Relaxed crystal structures

Hf6Sn2As (P-62m), relaxed in r2SCAN:
{"group": "P-62m", "cell": {"a": 7.544, "c": 3.816}, "sites": [["Hf", "3f", 0.2485, 0, 0], ["Hf", "3g", 0.6059, 0, 0.5], ["Sn", "2c", "1/3", "2/3", 0], ["As", "1b", 0, 0, 0.5]]}

Ti6Sn2Si (P-62m), relaxed in r2SCAN:
{"group": "P-62m", "cell": {"a": 7.177, "c": 3.612}, "sites": [["Ti", "3f", 0.2392, 0, 0], ["Ti", "3g", 0.6197, 0, 0.5], ["Sn", "2c", "1/3", "2/3", 0], ["Si", "1b", 0, 0, 0.5]]}

Th6IrSn2 (P-62m), relaxed in r2SCAN:
{"group": "P-62m", "cell": {"a": 8.692, "c": 4.041}, "sites": [["Th", "3f", 0.4108, 0, 0], ["Th", "3g", 0.7544, 0, 0.5], ["Ir", "1a", 0, 0, 0], ["Sn", "2d", "1/3", "2/3", 0.5]]}

Th6Sn2As (P-62m), relaxed in r2SCAN:
{"group": "P-62m", "cell": {"a": 8.503, "c": 4.362}, "sites": [["Th", "3f", 0.2508, 0, 0], ["Th", "3g", 0.5993, 0, 0.5], ["Sn", "2c", "1/3", "2/3", 0], ["As", "1b", 0, 0, 0.5]]}

Tm6CoTe2 (P-62m), relaxed in r2SCAN:
{"group": "P-62m", "cell": {"a": 8.176, "c": 3.911}, "sites": [["Tm", "3f", 0.3948, 0, 0], ["Tm", "3g", 0.7664, 0, 0.5], ["Co", "1a", 0, 0, 0], ["Te", "2d", "1/3", "2/3", 0.5]]}

Tm6CoBi2 (P-62m), relaxed in PBEsol:
{"group": "P-62m", "cell": {"a": 8.13, "c": 3.983}, "sites": [["Tm", "3f", 0.3894, 0, 0], ["Tm", "3g", 0.7692, 0, 0.5], ["Co", "1a", 0, 0, 0], ["Bi", "2d", "1/3", "2/3", 0.5]]}

Lu6CoBi2 (P-62m), relaxed in PBEsol:
{"group": "P-62m", "cell": {"a": 8.058, "c": 3.963}, "sites": [["Lu", "3f", 0.3855, 0, 0], ["Lu", "3g", 0.7685, 0, 0.5], ["Co", "1a", 0, 0, 0], ["Bi", "2d", "1/3", "2/3", 0.5]]}
